Relaxed structures: I41/amd YSi2(001) on Pnnm NiSb2(101)

5 cells of YSi2(001) on 2 of NiSb2(101), with [120] along [1-1-1]; the film is strained by +3.1% and +0.7% in the plane and −2.9% along its normal. The learned potential PET-MAD placed the film on the substrate, for up to three pairs of terminations. DFT then relaxed up to 6 Å on each side of the interface, with the rest of the substrate held and the rest of the film rigid, and the same atoms of each slab alone.

The interface (16 Ni, 32 Sb, 40 Si and 20 Y atoms), relaxed in r2SCAN+rVV10:
108
Lattice="6.2945 6.4464 0 -6.2945 6.4464 0 0 0 38.4" pbc="T T F"
Sb 0.939 2.286 6.759
Sb -4.085 5.511 6.766
Sb 2.21 5.511 6.766
Sb 0.939 8.732 6.759
Ni 0.052 0.081 7.551
Ni -3.2 3.307 7.556
Ni 3.094 3.307 7.556
Ni 0.052 6.528 7.551
Sb -0.86 4.196 7.938
Sb -2.284 7.424 7.937
Sb 4.01 7.424 7.937
Sb -0.86 10.643 7.938
Sb 2.241 3.59 9.833
Sb -5.391 6.813 9.83
Sb 0.903 6.813 9.83
Sb 2.241 10.037 9.833
Ni -0.02 4.512 10.421
Ni -3.13 7.738 10.42
Ni 3.165 7.738 10.42
Ni -0.02 10.959 10.421
Sb -0.889 2.211 11.113
Sb -2.261 5.435 11.112
Sb 4.034 5.435 11.112
Sb -0.889 8.658 11.113
Sb 0.89 4.615 12.82
Sb 0.864 11.046 12.813
Sb -3.989 7.888 12.854
Sb 2.3 7.851 12.864
Ni 0.014 2.312 13.506
Ni -3.139 5.533 13.461
Ni 3.156 5.505 13.521
Ni 0.003 8.739 13.538
Sb -0.873 6.423 14.142
Sb -2.224 3.26 14.209
Sb 5.4 6.434 14.15
Sb -2.247 9.666 14.322
Sb -4.095 5.718 15.797
Sb 2.29 5.527 15.94
Sb 0.854 2.344 15.96
Sb 0.895 8.899 16.038
Ni -0.003 6.449 16.482
Ni -3.136 3.425 16.605
Ni 6.214 6.471 16.562
Ni 3.057 3.207 16.866
Sb 4.094 7.617 17.192
Sb -2.223 7.346 17.408
Sb -0.942 10.642 17.36
Sb -0.774 4.208 17.478
Si -3.364 4.885 18.3
Si 0.859 7.292 18.324
Si -5.577 5.942 18.664
Si 1.807 2.771 18.948
Si 2.917 6.467 19.203
Si -0.698 7.905 19.947
Y -0.72 1.547 20.195
Y 1.751 9.37 20.159
Y 0.514 5.211 20.323
Y -2.056 10.552 20.268
Y -3.271 6.742 20.408
Si -2.029 4.103 21.076
Si 0.464 11.849 21.171
Si 1.832 2.788 21.331
Si 2.762 6.84 21.508
Si 0.505 7.576 22.122
Si -0.182 3.427 22.444
Si -3.91 4.739 22.432
Si 4.867 6.089 22.414
Si -2.37 8.568 22.413
Y 2.39 4.745 23.631
Y -1.398 5.985 23.649
Y -5.156 7.322 23.588
Y 3.638 8.638 23.644
Y -0.111 9.986 23.666
Si -0.122 3.476 24.738
Si -3.899 4.766 24.738
Si 4.914 6.055 24.738
Si 1.137 7.344 24.738
Si -2.64 8.634 24.738
Si -0.749 1.542 25.898
Si 0.51 5.41 25.898
Si -3.266 6.7 25.898
Si 1.769 9.278 25.898
Si -2.008 10.567 25.898
Y 1.769 2.831 27.028
Y -2.008 4.12 27.028
Y 3.028 6.699 27.028
Y -0.749 7.988 27.028
Y 0.51 11.856 27.028
Si -0.751 1.541 28.19
Si 0.508 5.409 28.19
Si -3.268 6.698 28.19
Si 1.767 9.276 28.19
Si -2.01 10.566 28.19
Si 2.397 4.77 29.413
Si -1.38 6.059 29.413
Si -5.156 7.348 29.413
Si 3.656 8.638 29.413
Si -0.121 9.927 29.413
Y -0.126 3.479 30.606
Y -3.903 4.768 30.606
Y 4.909 6.057 30.606
Y 1.132 7.347 30.606
Y -2.644 8.636 30.606
Si 2.387 4.768 31.689
Si -1.39 6.057 31.689
Si -5.167 7.346 31.689
Si 3.646 8.636 31.689
Si -0.131 9.925 31.689

The strained slab of I41/amd YSi2(001) alone (40 Si and 20 Y atoms), relaxed in r2SCAN+rVV10:
60
Lattice="6.2945 6.4464 0 -6.2945 6.4464 0 0 0 25.92" pbc="T T F"
Si 1.723 2.853 6.637
Si -2.054 4.142 6.637
Si 2.982 6.72 6.637
Si -0.795 8.01 6.637
Si 0.464 11.878 6.637
Y -0.794 1.563 7.738
Y 0.465 5.432 7.738
Y -3.311 6.721 7.738
Y 1.724 9.299 7.737
Y -2.053 10.589 7.738
Si 1.725 2.854 8.896
Si -2.051 4.143 8.896
Si 2.984 6.721 8.897
Si -0.792 8.011 8.897
Si 0.467 11.879 8.897
Si -0.164 3.495 10.1
Si -3.94 4.784 10.1
Si 4.872 6.074 10.1
Si 1.095 7.363 10.1
Si -2.682 8.652 10.1
Y 2.354 4.785 11.257
Y -1.422 6.075 11.257
Y -5.199 7.364 11.257
Y 3.613 8.653 11.257
Y -0.163 9.942 11.257
Si -0.163 3.496 12.377
Si -3.94 4.785 12.377
Si 4.872 6.075 12.377
Si 1.096 7.364 12.377
Si -2.681 8.653 12.377
Si -0.79 1.562 13.538
Si 0.469 5.43 13.538
Si -3.308 6.719 13.538
Si 1.728 9.298 13.538
Si -2.049 10.587 13.538
Y 1.728 2.85 14.667
Y -2.049 4.14 14.667
Y 2.987 6.718 14.667
Y -0.79 8.008 14.667
Y 0.469 11.875 14.667
Si -0.792 1.56 15.829
Si 0.467 5.428 15.829
Si -3.31 6.718 15.829
Si 1.726 9.296 15.829
Si -2.051 10.585 15.829
Si 2.356 4.789 17.052
Si -1.421 6.079 17.052
Si -5.197 7.368 17.052
Si 3.615 8.657 17.052
Si -0.162 9.947 17.052
Y -0.168 3.499 18.246
Y -3.944 4.788 18.246
Y 4.868 6.077 18.246
Y 1.091 7.366 18.246
Y -2.685 8.656 18.246
Si 2.346 4.787 19.329
Si -1.431 6.077 19.329
Si -5.208 7.366 19.329
Si 3.605 8.655 19.329
Si -0.172 9.945 19.329
